Relaxed surfaces of Sr5CaSi2O10 (P4cc)

Miller indices refer to the conventional cell with roughly a = 7.0 Å, c = 10.6 Å. A slab's termination, or an adsorbate's site, needn't be the most stable one. Unless it was free, the lattice is the bulk crystal's, which may come from another functional.

A (102) slab with H added as an adsorbate (4 Ca, 1 H, 40 O, 8 Si and 20 Sr atoms, net moment 1 μB), relaxed in r2SCAN with the first 42 atoms held:
73
Lattice="7.0326 0 0 0 17.6509 0 0 0 23.9506" pbc="T T F"
O 0.928 7.816 6.832
O 6.105 16.642 6.832
O 5.623 6.158 6.868
O 1.41 14.983 6.868
Sr 5.331 1.123 6.957
Sr 1.701 9.949 6.957
Sr 3.402 6.897 7.528
Sr 3.631 15.722 7.528
Si 6.987 6.713 7.563
Si 0.046 15.538 7.563
O 0.928 5.43 7.918
O 6.105 14.255 7.918
O 3.184 0.473 8.107
O 3.848 9.298 8.107
O 6.876 2.226 8.188
O 0.157 11.052 8.188
Sr 1.979 3.408 8.465
Sr 5.054 12.233 8.465
Sr 5.67 4.306 8.847
Sr 1.363 13.132 8.847
O 6.527 7.259 9.062
O 0.506 16.084 9.062
O 3.516 5.491 9.364
O 3.516 14.317 9.364
O 4.038 2.387 9.609
O 2.995 11.212 9.609
Si 3.516 0.842 9.676
Si 3.516 9.667 9.676
Ca 0 0.734 9.818
Ca 0 9.56 9.818
O 2.29 8.68 10.14
O 4.742 17.506 10.14
Sr 1.392 6.363 10.55
Sr 5.641 15.189 10.55
O 1.19 3.824 10.699
O 5.842 12.65 10.699
O 2.29 0.661 10.752
O 4.742 9.487 10.752
Sr 4.928 6.931 10.981
Sr 2.105 15.757 10.981
O 5.842 4.656 11.329
O 1.19 13.481 11.329
Sr 3.511 3.74 11.61
Sr 3.517 12.62 11.597
O 6.551 2.012 11.77
Si 6.998 3.586 11.791
O 0.537 10.886 11.829
Si 0.019 12.442 11.798
O 6.984 16.598 12.212
O 0.05 7.755 12.253
O 3.012 5.978 12.353
O 4.014 14.847 12.355
Sr 4.887 0.163 12.664
Sr 2.092 8.992 12.773
Sr 1.545 1.041 13.049
Sr 5.677 9.685 13.09
O 6.639 12.849 13.334
O 0.302 3.909 13.372
O 4.21 7.952 13.444
O 3.724 2.17 13.456
O 2.696 16.723 13.513
O 3.435 11.133 13.646
Si 3.49 6.529 13.841
Ca 6.968 15.145 13.836
Ca 0.098 6.224 13.88
Si 3.53 15.351 13.866
H 4.06 11.591 14.227
O 4.675 5.567 14.454
O 2.431 14.284 14.479
O 2.109 6.819 14.633
O 4.928 15.733 14.61
Sr 5.211 3.367 14.653
Sr 1.477 12.187 14.774

A (102) slab with H added as an adsorbate (4 Ca, 1 H, 40 O, 8 Si and 20 Sr atoms), relaxed in r2SCAN with the first 42 atoms held:
73
Lattice="7.0326 0 0 0 17.6509 0 0 0 23.9506" pbc="T T F"
O 0.928 7.816 6.832
O 6.105 16.642 6.832
O 5.623 6.158 6.868
O 1.41 14.983 6.868
Sr 5.331 1.123 6.957
Sr 1.701 9.949 6.957
Sr 3.402 6.897 7.528
Sr 3.631 15.722 7.528
Si 6.987 6.713 7.563
Si 0.046 15.538 7.563
O 0.928 5.43 7.918
O 6.105 14.255 7.918
O 3.184 0.473 8.107
O 3.848 9.298 8.107
O 6.876 2.226 8.188
O 0.157 11.052 8.188
Sr 1.979 3.408 8.465
Sr 5.054 12.233 8.465
Sr 5.67 4.306 8.847
Sr 1.363 13.132 8.847
O 6.527 7.259 9.062
O 0.506 16.084 9.062
O 3.516 5.491 9.364
O 3.516 14.317 9.364
O 4.038 2.387 9.609
O 2.995 11.212 9.609
Si 3.516 0.842 9.676
Si 3.516 9.667 9.676
Ca 0 0.734 9.818
Ca 0 9.56 9.818
O 2.29 8.68 10.14
O 4.742 17.506 10.14
Sr 1.392 6.363 10.55
Sr 5.641 15.189 10.55
O 1.19 3.824 10.699
O 5.842 12.65 10.699
O 2.29 0.661 10.752
O 4.742 9.487 10.752
Sr 4.928 6.931 10.981
Sr 2.105 15.757 10.981
O 5.842 4.656 11.329
O 1.19 13.481 11.329
Sr 3.509 3.717 11.61
Sr 3.527 12.621 11.618
O 0.446 10.829 11.742
O 6.553 2.011 11.764
Si 6.999 3.577 11.784
Si 0.031 12.414 11.788
O 7.017 16.571 12.24
O 0.043 7.669 12.28
O 4.042 14.861 12.368
O 2.938 5.973 12.504
Sr 2.065 9.137 12.612
Sr 4.939 0.158 12.677
Sr 1.559 1.02 13.071
Sr 5.457 9.941 13.147
O 0.32 3.907 13.36
O 3.298 11.042 13.423
O 6.728 12.73 13.364
O 3.751 2.203 13.451
O 2.801 16.793 13.497
O 4.122 8.014 13.575
Ca 0.082 6.162 13.828
Ca 6.963 15.053 13.847
Si 3.633 6.515 13.866
Si 3.561 15.388 13.87
O 4.846 5.592 14.422
O 2.404 14.389 14.477
O 4.957 15.704 14.643
Sr 5.261 3.299 14.68
Sr 1.827 12.182 14.733
O 2.28 6.553 14.921
H 2.428 7.035 15.742

A (102) slab with H added as an adsorbate (4 Ca, 1 H, 40 O, 8 Si and 20 Sr atoms, net moment 1 μB), relaxed in r2SCAN with the first 42 atoms held:
73
Lattice="7.0326 0 0 0 17.6509 0 0 0 23.9506" pbc="T T F"
O 0.928 7.816 6.832
O 6.105 16.642 6.832
O 5.623 6.158 6.868
O 1.41 14.983 6.868
Sr 5.331 1.123 6.957
Sr 1.701 9.949 6.957
Sr 3.402 6.897 7.528
Sr 3.631 15.722 7.528
Si 6.987 6.713 7.563
Si 0.046 15.538 7.563
O 0.928 5.43 7.918
O 6.105 14.255 7.918
O 3.184 0.473 8.107
O 3.848 9.298 8.107
O 6.876 2.226 8.188
O 0.157 11.052 8.188
Sr 1.979 3.408 8.465
Sr 5.054 12.233 8.465
Sr 5.67 4.306 8.847
Sr 1.363 13.132 8.847
O 6.527 7.259 9.062
O 0.506 16.084 9.062
O 3.516 5.491 9.364
O 3.516 14.317 9.364
O 4.038 2.387 9.609
O 2.995 11.212 9.609
Si 3.516 0.842 9.676
Si 3.516 9.667 9.676
Ca 0 0.734 9.818
Ca 0 9.56 9.818
O 2.29 8.68 10.14
O 4.742 17.506 10.14
Sr 1.392 6.363 10.55
Sr 5.641 15.189 10.55
O 1.19 3.824 10.699
O 5.842 12.65 10.699
O 2.29 0.661 10.752
O 4.742 9.487 10.752
Sr 4.928 6.931 10.981
Sr 2.105 15.757 10.981
O 5.842 4.656 11.329
O 1.19 13.481 11.329
Sr 3.507 3.714 11.604
Sr 3.53 12.617 11.627
O 0.451 10.834 11.741
O 6.554 2.02 11.796
Si 7.005 3.589 11.791
Si 0.03 12.415 11.788
O 0.043 7.654 12.245
O 7.022 16.583 12.245
O 4.04 14.883 12.366
O 2.947 5.946 12.507
Sr 2.065 9.145 12.633
Sr 4.927 0.134 12.675
Sr 1.558 1.002 13.053
Sr 5.48 9.937 13.177
O 0.326 3.937 13.366
O 3.319 11.042 13.42
O 6.717 12.745 13.356
O 3.746 2.191 13.453
O 2.788 16.786 13.532
O 4.135 7.994 13.567
Ca 0.06 6.22 13.839
Ca 6.975 15.036 13.843
Si 3.625 6.507 13.869
Si 3.558 15.377 13.881
O 4.828 5.58 14.448
O 2.412 14.362 14.477
Sr 5.279 3.307 14.622
O 4.961 15.702 14.644
Sr 1.808 12.127 14.734
O 2.271 6.573 14.92
H 2.351 7.234 15.619

A (102) slab with H added as an adsorbate (4 Ca, 1 H, 40 O, 8 Si and 20 Sr atoms, net moment 1 μB), relaxed in r2SCAN with the first 42 atoms held:
73
Lattice="7.0326 0 0 0 17.6509 0 0 0 23.9506" pbc="T T F"
O 2.09 6.902 6.736
O 4.943 15.727 6.736
Sr 5.264 3.372 6.83
Sr 1.769 12.198 6.83
O 4.615 5.548 6.928
O 2.418 14.374 6.928
Si 3.48 6.588 7.524
Si 3.552 15.414 7.524
Ca 0.091 6.267 7.555
Ca 6.941 15.092 7.555
O 4.262 7.987 7.862
O 2.771 16.813 7.862
O 3.736 2.17 7.97
O 3.297 10.996 7.97
O 0.364 3.996 8.084
O 6.669 12.821 8.084
Sr 1.558 1.039 8.389
Sr 5.474 9.864 8.389
Sr 4.923 0.163 8.775
Sr 2.11 8.988 8.775
O 2.995 6.094 9.031
O 4.038 14.919 9.031
O 0 7.703 9.184
O 0 16.529 9.184
O 6.527 2.083 9.621
Si 0 3.644 9.65
O 0.506 10.908 9.621
Si 0 12.469 9.65
Sr 3.516 3.732 9.766
Sr 3.516 12.557 9.766
O 5.842 4.656 10.121
O 1.19 13.481 10.121
Sr 4.928 6.931 10.47
Sr 2.105 15.757 10.47
O 2.29 0.661 10.699
O 4.742 9.487 10.699
O 1.19 3.824 10.752
O 5.842 12.65 10.752
Sr 1.392 6.363 10.901
Sr 5.641 15.189 10.901
O 2.29 8.68 11.31
O 4.742 17.506 11.31
Ca 0.007 9.452 11.417
Ca 0.011 0.728 11.492
Si 3.531 0.844 11.806
Si 3.507 9.661 11.797
O 3.993 2.417 11.879
O 2.96 11.203 11.889
O 3.594 5.448 12.036
O 3.423 14.252 12.071
O 6.595 7.395 12.292
O 0.426 16.276 12.287
Sr 5.69 4.293 12.594
Sr 1.36 13.135 12.7
Sr 1.965 3.4 12.983
Sr 4.876 12.383 13.013
O 6.895 2.221 13.2
O 3.903 9.236 13.325
O 6.993 10.824 13.348
O 6.148 14.316 13.342
O 3.212 0.454 13.365
O 0.968 5.52 13.421
Si 7.021 6.804 13.795
H 6.386 10.246 13.838
Si 0.022 15.637 13.765
Sr 3.383 6.852 13.887
Sr 3.634 15.698 13.959
O 1.384 15.089 14.434
Sr 5.366 1.129 14.458
O 5.656 6.217 14.453
O 0.954 7.89 14.557
Sr 1.947 9.985 14.592
O 6.042 16.627 14.579

A (102) slab with H added as an adsorbate (4 Ca, 1 H, 40 O, 8 Si and 20 Sr atoms), relaxed in r2SCAN with the first 42 atoms held:
73
Lattice="7.0326 0 0 0 17.6509 0 0 0 23.9506" pbc="T T F"
O 2.09 6.902 6.736
O 4.943 15.727 6.736
Sr 5.264 3.372 6.83
Sr 1.769 12.198 6.83
O 4.615 5.548 6.928
O 2.418 14.374 6.928
Si 3.48 6.588 7.524
Si 3.552 15.414 7.524
Ca 0.091 6.267 7.555
Ca 6.941 15.092 7.555
O 4.262 7.987 7.862
O 2.771 16.813 7.862
O 3.736 2.17 7.97
O 3.297 10.996 7.97
O 0.364 3.996 8.084
O 6.669 12.821 8.084
Sr 1.558 1.039 8.389
Sr 5.474 9.864 8.389
Sr 4.923 0.163 8.775
Sr 2.11 8.988 8.775
O 2.995 6.094 9.031
O 4.038 14.919 9.031
O 0 7.703 9.184
O 0 16.529 9.184
O 6.527 2.083 9.621
Si 0 3.644 9.65
O 0.506 10.908 9.621
Si 0 12.469 9.65
Sr 3.516 3.732 9.766
Sr 3.516 12.557 9.766
O 5.842 4.656 10.121
O 1.19 13.481 10.121
Sr 4.928 6.931 10.47
Sr 2.105 15.757 10.47
O 2.29 0.661 10.699
O 4.742 9.487 10.699
O 1.19 3.824 10.752
O 5.842 12.65 10.752
Sr 1.392 6.363 10.901
Sr 5.641 15.189 10.901
O 2.29 8.68 11.31
O 4.742 17.506 11.31
Ca 0.015 0.752 11.493
Ca 7.022 9.509 11.508
Si 3.518 0.827 11.814
Si 3.492 9.685 11.792
O 3.05 11.261 11.809
O 3.99 2.391 11.938
O 3.572 5.443 12.046
O 3.415 14.335 12.083
O 6.569 7.389 12.314
O 0.497 16.257 12.399
Sr 1.376 12.984 12.548
Sr 5.669 4.316 12.602
Sr 1.955 3.431 12.99
Sr 5.058 12.143 13.066
O 6.884 2.204 13.193
O 0.145 11 13.185
O 3.179 0.384 13.355
O 0.9 5.476 13.397
O 3.805 9.331 13.357
O 6.169 14.289 13.435
Si 6.986 6.772 13.805
Si 6.927 15.677 13.784
Sr 3.377 6.928 13.88
Sr 3.665 15.681 13.935
Sr 5.277 1.219 14.423
O 5.615 6.194 14.463
O 0.946 7.793 14.604
Sr 1.639 9.982 14.586
O 5.929 16.66 14.579
O 1.267 15.262 14.712
H 1.05 14.767 15.512

A (102) slab with H added as an adsorbate (4 Ca, 1 H, 40 O, 8 Si and 20 Sr atoms, net moment 1 μB), relaxed in r2SCAN with the first 42 atoms held:
73
Lattice="7.0326 0 0 0 17.6509 0 0 0 23.9506" pbc="T T F"
O 2.09 6.902 6.736
O 4.943 15.727 6.736
Sr 5.264 3.372 6.83
Sr 1.769 12.198 6.83
O 4.615 5.548 6.928
O 2.418 14.374 6.928
Si 3.48 6.588 7.524
Si 3.552 15.414 7.524
Ca 0.091 6.267 7.555
Ca 6.941 15.092 7.555
O 4.262 7.987 7.862
O 2.771 16.813 7.862
O 3.736 2.17 7.97
O 3.297 10.996 7.97
O 0.364 3.996 8.084
O 6.669 12.821 8.084
Sr 1.558 1.039 8.389
Sr 5.474 9.864 8.389
Sr 4.923 0.163 8.775
Sr 2.11 8.988 8.775
O 2.995 6.094 9.031
O 4.038 14.919 9.031
O 0 7.703 9.184
O 0 16.529 9.184
O 6.527 2.083 9.621
Si 0 3.644 9.65
O 0.506 10.908 9.621
Si 0 12.469 9.65
Sr 3.516 3.732 9.766
Sr 3.516 12.557 9.766
O 5.842 4.656 10.121
O 1.19 13.481 10.121
Sr 4.928 6.931 10.47
Sr 2.105 15.757 10.47
O 2.29 0.661 10.699
O 4.742 9.487 10.699
O 1.19 3.824 10.752
O 5.842 12.65 10.752
Sr 1.392 6.363 10.901
Sr 5.641 15.189 10.901
O 2.29 8.68 11.31
O 4.742 17.506 11.31
Ca 0.016 0.751 11.492
Ca 7.019 9.513 11.515
Si 3.514 0.817 11.819
Si 3.493 9.684 11.79
O 3.046 11.257 11.805
O 3.99 2.381 11.962
O 3.571 5.436 12.047
O 3.422 14.344 12.065
O 6.568 7.379 12.312
O 0.483 16.265 12.4
Sr 5.674 4.326 12.603
Sr 1.383 12.98 12.559
Sr 1.954 3.438 12.985
Sr 5.044 12.146 13.08
O 6.886 2.21 13.192
O 0.136 11.001 13.186
O 3.169 0.362 13.353
O 0.906 5.482 13.411
O 3.815 9.327 13.35
O 6.176 14.288 13.455
Si 6.99 6.781 13.81
Si 6.925 15.684 13.79
Sr 3.375 6.938 13.874
Sr 3.671 15.644 13.945
Sr 5.264 1.213 14.393
O 5.617 6.201 14.468
O 0.947 7.812 14.598
Sr 1.661 10.016 14.578
O 5.92 16.665 14.582
O 1.266 15.298 14.723
H 1.087 14.685 15.447

A (102) slab with H added as an adsorbate (4 Ca, 1 H, 40 O, 8 Si and 20 Sr atoms, net moment 1 μB), relaxed in r2SCAN with the first 42 atoms held:
73
Lattice="7.0326 0 0 0 17.6509 0 0 0 23.9506" pbc="T T F"
O 0.928 7.816 6.832
O 6.105 16.642 6.832
O 5.623 6.158 6.868
O 1.41 14.983 6.868
Sr 5.331 1.123 6.957
Sr 1.701 9.949 6.957
Sr 3.402 6.897 7.528
Sr 3.631 15.722 7.528
Si 6.987 6.713 7.563
Si 0.046 15.538 7.563
O 0.928 5.43 7.918
O 6.105 14.255 7.918
O 3.184 0.473 8.107
O 3.848 9.298 8.107
O 6.876 2.226 8.188
O 0.157 11.052 8.188
Sr 1.979 3.408 8.465
Sr 5.054 12.233 8.465
Sr 5.67 4.306 8.847
Sr 1.363 13.132 8.847
O 6.527 7.259 9.062
O 0.506 16.084 9.062
O 3.516 5.491 9.364
O 3.516 14.317 9.364
O 4.038 2.387 9.609
O 2.995 11.212 9.609
Si 3.516 0.842 9.676
Si 3.516 9.667 9.676
Ca 0 0.734 9.818
Ca 0 9.56 9.818
O 2.29 8.68 10.14
O 4.742 17.506 10.14
Sr 1.392 6.363 10.55
Sr 5.641 15.189 10.55
O 1.19 3.824 10.699
O 5.842 12.65 10.699
O 2.29 0.661 10.752
O 4.742 9.487 10.752
Sr 4.928 6.931 10.981
Sr 2.105 15.757 10.981
O 5.842 4.656 11.329
O 1.19 13.481 11.329
Sr 3.527 3.798 11.61
Sr 3.522 12.578 11.618
O 6.572 1.992 11.751
Si 6.994 3.581 11.776
O 0.481 10.847 11.773
Si 0.028 12.411 11.786
O 0.027 7.742 12.234
O 3.002 6.02 12.365
O 6.953 16.42 12.428
O 4.026 14.886 12.473
Sr 2.091 9.011 12.689
Sr 4.84 0.28 12.755
H 0.784 16.576 12.877
Sr 5.467 9.869 13.076
Sr 1.563 1.399 13.297
O 0.34 3.896 13.345
O 2.524 16.835 13.323
O 3.288 11.06 13.449
O 6.632 12.723 13.35
O 3.748 2.257 13.475
O 4.225 7.98 13.472
Ca 0.096 6.232 13.842
Si 3.489 6.566 13.86
Si 3.289 15.475 13.871
Ca 6.413 14.872 14.059
O 2.125 14.474 14.426
O 4.669 5.585 14.461
O 2.097 6.865 14.643
Sr 1.777 12.213 14.656
Sr 5.256 3.377 14.779
O 4.579 15.846 14.776

A (102) slab (4 Ca, 40 O, 8 Si and 20 Sr atoms), relaxed in r2SCAN with the first 42 atoms held:
72
Lattice="7.0326 0 0 0 17.6509 0 0 0 23.9506" pbc="T T F"
O 0.928 7.816 6.832
O 6.105 16.642 6.832
O 5.623 6.158 6.868
O 1.41 14.983 6.868
Sr 5.331 1.123 6.957
Sr 1.701 9.949 6.957
Sr 3.402 6.897 7.528
Sr 3.631 15.722 7.528
Si 6.987 6.713 7.563
Si 0.046 15.538 7.563
O 0.928 5.43 7.918
O 6.105 14.255 7.918
O 3.184 0.473 8.107
O 3.848 9.298 8.107
O 6.876 2.226 8.188
O 0.157 11.052 8.188
Sr 1.979 3.408 8.465
Sr 5.054 12.233 8.465
Sr 5.67 4.306 8.847
Sr 1.363 13.132 8.847
O 6.527 7.259 9.062
O 0.506 16.084 9.062
O 3.516 5.491 9.364
O 3.516 14.317 9.364
O 4.038 2.387 9.609
O 2.995 11.212 9.609
Si 3.516 0.842 9.676
Si 3.516 9.667 9.676
Ca 0 0.734 9.818
Ca 0 9.56 9.818
O 2.29 8.68 10.14
O 4.742 17.506 10.14
Sr 1.392 6.363 10.55
Sr 5.641 15.189 10.55
O 1.19 3.824 10.699
O 5.842 12.65 10.699
O 2.29 0.661 10.752
O 4.742 9.487 10.752
Sr 4.928 6.931 10.981
Sr 2.105 15.757 10.981
O 5.842 4.656 11.329
O 1.19 13.481 11.329
Sr 3.504 3.765 11.605
Sr 3.529 12.592 11.604
O 6.562 2.014 11.768
Si 7 3.588 11.79
O 0.467 10.841 11.773
Si 0.031 12.415 11.792
O 0.025 7.752 12.238
O 7.002 16.577 12.235
O 2.988 6.006 12.392
O 4.044 14.833 12.394
Sr 4.932 0.203 12.657
Sr 2.097 9.032 12.658
Sr 1.565 1.052 13.046
Sr 5.462 9.877 13.046
O 3.732 2.208 13.448
O 0.298 3.92 13.371
O 3.298 11.036 13.447
O 6.732 12.753 13.371
O 4.224 7.979 13.478
O 2.798 16.801 13.472
Ca 0.099 6.248 13.834
Ca 6.93 15.08 13.834
Si 3.47 6.58 13.875
Si 3.56 15.409 13.875
O 4.638 5.603 14.509
O 2.404 14.428 14.521
Sr 5.204 3.408 14.647
Sr 1.826 12.238 14.646
O 2.085 6.891 14.669
O 4.947 15.739 14.662
